Relaxed surfaces of Zr3YN4 (Cmmm)

Miller indices refer to the conventional cell with roughly a = 6.6 Å, b = 9.3 Å, c = 3.3 Å. A slab's termination, or an adsorbate's site, needn't be the most stable one. Unless it was free, the lattice is the bulk crystal's, which may come from another functional.

A (010) slab (12 N, 3 Y and 9 Zr atoms), relaxed in r2SCAN with the first 8 atoms held:
24
Lattice="3.2836 0 0 0 6.5886 0 0 0 26.9806" pbc="T T F"
Y 0 0 12.302
N 1.642 1.725 12.302
Zr 0 3.294 12.302
N 1.642 4.863 12.302
Zr 1.642 1.647 14.628
N 0 3.294 14.578
Zr 1.642 4.941 14.628
N 0 0 14.679
Y 0 3.294 7.633
N 1.642 1.545 7.671
N 1.642 5.044 7.671
Zr 0 0 7.812
N 0 0 9.907
Zr 1.642 1.706 10.006
N 0 3.294 9.959
Zr 1.642 4.883 10.006
Zr 0 0 16.938
Y 0 3.294 16.924
N 1.642 1.585 16.972
N 1.642 5.003 16.972
Zr 1.642 1.626 19.143
Zr 1.642 4.962 19.143
N 0 0 19.296
N 0 3.294 19.326

A (201) slab (20 N, 5 Y and 15 Zr atoms), relaxed in r2SCAN:
40
Lattice="6.5785 0 0 -0.0012 6.5785 0 0 0 24.7126" pbc="T T F"
Y 6.562 6.563 7.641
N 1.679 1.679 7.702
N 4.878 1.679 7.716
N 1.679 4.878 7.716
N 4.869 4.87 7.656
Zr 3.281 3.282 7.824
Zr 3.263 0.007 7.866
Zr 0.006 3.263 7.866
N 3.248 3.249 9.945
N 0.028 0.028 10.019
N 3.257 0.025 10.042
Zr 1.622 1.622 10.036
Zr 4.955 1.617 10.042
N 0.025 3.257 10.042
Zr 1.616 4.955 10.042
Y 4.941 4.942 10.055
N 1.609 1.609 12.301
Zr 0 0 12.356
Zr 3.289 0 12.356
N 4.97 1.609 12.356
Zr -0.001 3.289 12.356
Y 3.289 3.289 12.356
N 1.608 4.97 12.356
N 4.968 4.969 12.412
Y 1.636 1.636 14.658
Zr 4.962 1.623 14.671
N 6.553 3.322 14.671
Zr 1.622 4.962 14.671
Zr 4.956 4.957 14.676
N 3.321 6.553 14.671
N 6.55 6.551 14.693
N 3.329 3.329 14.768
Zr 6.571 3.315 16.847
Zr 3.314 6.572 16.847
Zr 3.296 3.297 16.889
N 4.899 1.7 16.997
N 1.7 4.899 16.997
N 4.898 4.899 17.01
Y 0.015 0.015 17.072
N 1.709 1.709 17.057
